Relaxed structures: Fm-3m CaF2(111) on C2/c ZrMo2O8(20-1)

4 cells of CaF2(111) on 1 of ZrMo2O8(20-1), with [01-1] along [1-12]; the film is strained by +2.3% and −1.5% in the plane and −0.3% along its normal. The learned potential PET-MAD placed the film on the substrate, for up to three pairs of terminations. DFT then relaxed up to 6 Å on each side of the interface, with the rest of the substrate held and the rest of the film rigid, and the same atoms of each slab alone.

The interface (24 Ca, 48 F, 14 Mo, 56 O and 7 Zr atoms), relaxed in r2SCAN+rVV10:
149
Lattice="7.6354 0 0 -3.5977 6.7347 0 0 0 51.2" pbc="T T F"
O 0.929 1.634 6.613
O 3.979 4.65 7.161
O 0.951 5.08 7.423
O 6.562 0.326 7.9
Mo 2.72 5.354 8.077
Mo 0.837 1.684 8.289
Zr -0.742 5.107 8.511
O -0.652 3.045 8.622
O 2.068 2.796 8.711
O -2.042 6.686 8.857
O 3.27 5.142 9.797
O 0.58 5.867 9.817
O 4.703 1.836 10.229
O -0.061 1.362 10.29
O -1.761 4.481 10.287
Mo 6.156 2.631 10.537
Zr -3.094 6.199 11.02
Mo 0.744 6.066 11.611
O 2.475 0.007 11.699
O 2.492 6.571 11.905
O 0.6 4.526 12.239
O -1.344 2.558 12.306
O 4.366 4.685 12.478
O 0.554 0.717 13.029
O 2.455 2.802 12.986
O 4.185 0.552 13.18
Mo 2.316 1.175 13.414
Zr 6.149 1.076 13.828
Mo 4.445 4.477 14.242
O 3.015 5.831 14.476
O 4.871 2.706 14.626
O -1.821 5.365 14.67
O 2.537 1.204 15.178
O -0.185 1.964 15.242
O 5.116 0.462 15.794
O 0.575 4.537 15.75
O 3.375 4.071 15.944
Mo 1.944 5.426 16.178
Zr 3.838 2.092 16.592
Mo 0.036 1.992 17.006
O 5.803 2.616 17.24
O -0.103 0.366 17.434
O 1.798 2.451 17.391
O 2.024 5.217 17.942
O 3.668 0.526 18.006
O -1.841 5.377 18.514
O 3.893 3.292 18.558
O -0.111 3.127 18.709
Mo -1.98 3.751 18.943
Zr 1.853 3.651 19.357
Mo 3.747 0.317 19.77
O 2.317 1.672 20.005
O 5.116 1.206 20.199
O 0.575 5.282 20.155
O -1.778 3.777 20.704
O 3.163 4.44 20.854
O -0.131 0.353 21.172
O 0.791 3.011 21.277
O -0.967 6.627 21.439
Mo 1.204 1.245 21.659
Zr -0.477 4.671 22.113
Mo 3.279 4.482 22.62
O 1.487 5.11 22.788
O -2.577 4.938 23.004
O 3.139 2.863 23.053
O 1.24 0.989 23.432
O 5.203 1.069 23.413
O -0.49 3.15 23.533
O -0.494 5.904 23.999
O 3.195 5.711 24.442
Mo 1.324 6.476 24.397
Zr -2.448 6.186 24.799
Mo -0.287 3.159 25.291
O 1.137 4.155 25.552
O -0.071 1.398 25.664
O -1.776 4.111 25.724
O 4.414 0.452 25.88
F -2.019 6.459 26.81
F -0.094 3.096 27.547
F 3.715 3.107 27.502
F 2.097 6.353 27.793
Ca 3.807 0.874 28.14
Ca 1.873 4.188 28.087
Ca -0.135 0.842 28.196
Ca -1.999 4.146 28.183
F -0.18 5.421 28.843
F 1.823 1.809 28.875
F 5.647 1.989 28.957
F 4.064 5.428 28.99
F 1.917 4.193 30.366
F 3.761 0.835 30.492
F -0.101 0.859 30.525
F -1.87 4.15 30.543
Ca 1.86 1.945 31.244
Ca 0.048 5.322 31.228
Ca 5.671 1.952 31.289
Ca 3.884 5.325 31.266
F 0.015 3.094 32.039
F 3.762 3.092 32.029
F 1.993 6.416 32.032
F -1.816 6.45 32.023
F 1.889 1.934 33.592
F 5.706 1.934 33.592
F 0.09 5.301 33.592
F 3.907 5.301 33.592
Ca 0.005 3.063 34.372
Ca 3.823 3.063 34.372
Ca -1.793 6.431 34.372
Ca 2.024 6.431 34.372
F -0.079 0.825 35.152
F 3.739 0.825 35.152
F -1.878 4.192 35.152
F 1.94 4.192 35.152
F 0.016 3.057 36.717
F 3.834 3.057 36.717
F -1.783 6.424 36.717
F 2.035 6.424 36.717
Ca -0.068 0.818 37.497
Ca 3.75 0.818 37.497
Ca -1.867 4.186 37.497
Ca 1.951 4.186 37.497
F 1.866 1.947 38.277
F 5.684 1.947 38.277
F 0.068 5.315 38.277
F 3.885 5.315 38.277
F -0.038 0.799 39.845
F 3.78 0.799 39.845
F -1.837 4.166 39.845
F 1.981 4.166 39.845
Ca 1.903 1.923 40.629
Ca 5.721 1.923 40.629
Ca 0.104 5.29 40.629
Ca 3.922 5.29 40.629
F 0.022 3.053 41.408
F 3.84 3.053 41.408
F -1.776 6.42 41.408
F 2.041 6.42 41.408
F 1.932 1.912 42.951
F 5.75 1.912 42.951
F 0.133 5.279 42.951
F 3.951 5.279 42.951
Ca 0.051 3.036 43.736
Ca 3.869 3.036 43.736
Ca -1.748 6.403 43.736
Ca 2.07 6.403 43.736
F -0.016 0.794 44.54
F 3.802 0.794 44.54
F -1.815 4.161 44.54
F 2.003 4.161 44.54

The strained slab of Fm-3m CaF2(111) alone (24 Ca and 48 F atoms), relaxed in r2SCAN+rVV10:
72
Lattice="7.6354 0 0 -3.5977 6.7347 0 0 0 30.24" pbc="T T F"
F -0.037 3.098 6.539
F 3.779 3.097 6.539
F -1.837 6.465 6.539
F 1.981 6.464 6.539
Ca -0.108 0.849 7.329
Ca 3.71 0.85 7.329
Ca -1.907 4.217 7.329
Ca 1.91 4.217 7.329
F 1.829 1.977 8.112
F 5.647 1.978 8.111
F 0.03 5.346 8.112
F 3.849 5.345 8.111
F -0.079 0.832 9.652
F 3.739 0.833 9.652
F -1.878 4.199 9.652
F 1.94 4.2 9.651
Ca 1.86 1.958 10.437
Ca 5.678 1.959 10.437
Ca 0.061 5.326 10.437
Ca 3.879 5.326 10.437
F -0.017 3.085 11.213
F 3.8 3.085 11.213
F -1.816 6.452 11.212
F 2.001 6.452 11.213
F 1.894 1.938 12.777
F 5.711 1.938 12.777
F 0.095 5.306 12.777
F 3.913 5.306 12.777
Ca 0.011 3.067 13.557
Ca 3.828 3.067 13.557
Ca -1.788 6.435 13.557
Ca 2.029 6.435 13.557
F -0.074 0.829 14.337
F 3.744 0.829 14.337
F -1.873 4.196 14.337
F 1.945 4.196 14.337
F 0.022 3.061 15.902
F 3.839 3.061 15.902
F -1.777 6.428 15.902
F 2.04 6.428 15.902
Ca -0.063 0.822 16.682
Ca 3.755 0.822 16.682
Ca -1.861 4.19 16.682
Ca 1.956 4.19 16.682
F 1.872 1.952 17.462
F 5.689 1.952 17.462
F 0.073 5.319 17.462
F 3.891 5.319 17.462
F -0.033 0.803 19.03
F 3.785 0.803 19.03
F -1.832 4.17 19.03
F 1.986 4.17 19.03
Ca 1.908 1.927 19.814
Ca 5.726 1.927 19.814
Ca 0.109 5.294 19.814
Ca 3.927 5.294 19.814
F 0.028 3.057 20.594
F 3.845 3.057 20.594
F -1.771 6.424 20.594
F 2.047 6.424 20.594
F 1.938 1.916 22.136
F 5.755 1.916 22.136
F 0.139 5.283 22.136
F 3.956 5.283 22.136
Ca 0.056 3.04 22.921
Ca 3.874 3.04 22.921
Ca -1.743 6.407 22.921
Ca 2.075 6.407 22.921
F -0.011 0.798 23.725
F 3.807 0.798 23.725
F -1.809 4.165 23.725
F 2.008 4.165 23.725
